Relaxed structures: Ag(001) on Ta-ended TaN(0001) (tungsten carbide structure)

The metal film is strained to fit the substrate, and the learned potential PET-MAD placed it. DFT then relaxed the substrate's upper half and the film's two nearest planes, with the rest of the film rigid.

The strained film alone (44 Ag atoms), relaxed in r2SCAN+rVV10:
44
Lattice="4.3948 -7.6119 0 10.2544 2.5373 0 0 0 26.6842" pbc="T T F"
Ag 5.655 -6.408 14.684
Ag 7.333 -4.247 14.67
Ag 13.205 -4.07 14.678
Ag 9.015 -2.088 14.687
Ag 11.708 -1.793 14.672
Ag 10.391 -4.764 14.96
Ag 4.302 -3.702 14.96
Ag 2.17 -1.576 15.013
Ag 6.242 -1.466 14.993
Ag 4.059 0.621 14.992
Ag 8.151 0.736 15.014
Ag 10.288 0.845 16.912
Ag 10.449 -2.962 17.046
Ag 4.206 -1.473 16.991
Ag 6.108 0.632 16.986
Ag 4.266 -5.495 17.05
Ag 8.457 -5.093 17.09
Ag 12.485 -4.965 17.123
Ag 2.232 -3.496 17.122
Ag 6.253 -3.36 17.089
Ag 8.24 -1.195 17.127
Ag 2.077 0.353 17.128
Ag 4.36 -7.343 19.157
Ag 6.358 -5.267 19.157
Ag 10.486 -5.036 19.157
Ag 4.227 -3.421 19.157
Ag 8.356 -3.191 19.157
Ag 12.484 -2.96 19.157
Ag 2.096 -1.576 19.157
Ag 6.225 -1.345 19.157
Ag 10.353 -1.115 19.157
Ag 4.094 0.5 19.157
Ag 8.223 0.731 19.157
Ag 4.294 -5.382 21.195
Ag 8.422 -5.151 21.195
Ag 12.551 -4.921 21.195
Ag 2.163 -3.537 21.195
Ag 6.292 -3.306 21.195
Ag 10.42 -3.075 21.195
Ag 4.161 -1.461 21.195
Ag 8.289 -1.23 21.195
Ag 2.03 0.385 21.195
Ag 6.158 0.615 21.195
Ag 10.287 0.846 21.195

The substrate's slab alone (36 N and 36 Ta atoms), relaxed in r2SCAN+rVV10:
72
Lattice="4.3948 -7.6119 0 10.2544 2.5373 0 0 0 26.6842" pbc="T T F"
N 5.861 -6.766 5.5
N 4.396 -4.228 5.5
N 7.325 -4.228 5.5
N 10.255 -4.228 5.5
N 13.185 -4.228 5.5
N 2.931 -1.691 5.5
N 5.861 -1.691 5.5
N 8.79 -1.691 5.5
N 11.72 -1.691 5.5
N 4.396 0.846 5.5
N 7.325 0.846 5.5
N 10.255 0.846 5.5
Ta 2.93 -5.075 6.539
Ta 5.86 -5.075 6.539
Ta 8.79 -5.075 6.539
Ta 11.72 -5.075 6.539
Ta 1.465 -2.537 6.539
Ta 4.395 -2.537 6.539
Ta 7.325 -2.537 6.539
Ta 10.255 -2.537 6.539
Ta 0 0 6.539
Ta 2.93 0 6.539
Ta 5.86 0 6.539
Ta 8.79 0 6.539
N 5.86 -6.766 8.089
N 4.395 -4.229 8.089
N 7.325 -4.229 8.089
N 10.254 -4.229 8.089
N 13.184 -4.229 8.089
N 2.93 -1.691 8.089
N 5.86 -1.691 8.089
N 8.79 -1.692 8.089
N 11.719 -1.692 8.089
N 4.395 0.846 8.089
N 7.325 0.846 8.089
N 10.254 0.846 8.089
Ta 2.929 -5.075 9.496
Ta 5.859 -5.075 9.496
Ta 8.789 -5.075 9.496
Ta 11.719 -5.075 9.496
Ta 1.464 -2.538 9.496
Ta 4.394 -2.538 9.496
Ta 7.324 -2.538 9.496
Ta 10.254 -2.538 9.496
Ta -0.001 -0.001 9.496
Ta 2.929 -0.001 9.496
Ta 5.859 -0.001 9.496
Ta 8.789 -0.001 9.496
N 5.86 -6.766 10.913
N 4.395 -4.229 10.913
N 7.325 -4.229 10.913
N 10.254 -4.229 10.913
N 13.184 -4.229 10.913
N 2.93 -1.691 10.913
N 5.86 -1.691 10.913
N 8.79 -1.691 10.913
N 11.719 -1.691 10.913
N 4.395 0.846 10.913
N 7.325 0.846 10.913
N 10.254 0.846 10.913
Ta 5.856 -5.078 12.368
Ta 8.786 -5.078 12.368
Ta 11.715 -5.078 12.368
Ta 4.391 -2.541 12.368
Ta 7.321 -2.541 12.368
Ta 10.25 -2.541 12.368
Ta 13.18 -2.541 12.368
Ta 2.926 -0.003 12.368
Ta 5.856 -0.003 12.368
Ta 8.785 -0.003 12.368
Ta 11.715 -0.003 12.368
Ta 10.25 2.534 12.368

The strained film alone (44 Ag atoms), relaxed in r2SCAN+rVV10:
44
Lattice="4.3948 -7.6119 0 10.2544 2.5373 0 0 0 26.6842" pbc="T T F"
Ag 5.727 -5.551 14.545
Ag 9.855 -5.32 14.545
Ag 13.983 -5.089 14.545
Ag 3.596 -3.705 14.545
Ag 7.724 -3.475 14.545
Ag 11.853 -3.244 14.545
Ag 1.465 -1.86 14.545
Ag 5.593 -1.629 14.545
Ag 9.722 -1.399 14.545
Ag 3.463 0.216 14.545
Ag 7.591 0.447 14.545
Ag 3.662 -5.667 16.614
Ag 7.791 -5.436 16.614
Ag 11.919 -5.205 16.614
Ag 5.66 -3.591 16.614
Ag 9.788 -3.36 16.614
Ag 3.529 -1.745 16.614
Ag 7.658 -1.514 16.614
Ag 11.786 -1.284 16.614
Ag 1.398 0.1 16.614
Ag 5.527 0.331 16.614
Ag 9.655 0.561 16.614
Ag 5.727 -5.551 18.727
Ag 9.855 -5.321 18.727
Ag 13.984 -5.09 18.727
Ag 3.596 -3.706 18.727
Ag 7.725 -3.475 18.727
Ag 11.853 -3.245 18.727
Ag 1.466 -1.861 18.727
Ag 5.594 -1.63 18.727
Ag 9.722 -1.399 18.727
Ag 3.463 0.215 18.727
Ag 7.591 0.446 18.727
Ag 3.663 -5.667 20.764
Ag 7.791 -5.436 20.764
Ag 11.92 -5.205 20.764
Ag 5.66 -3.591 20.764
Ag 9.789 -3.36 20.764
Ag 3.53 -1.745 20.764
Ag 7.658 -1.515 20.764
Ag 11.787 -1.284 20.764
Ag 1.399 0.1 20.764
Ag 5.527 0.33 20.764
Ag 9.656 0.561 20.764
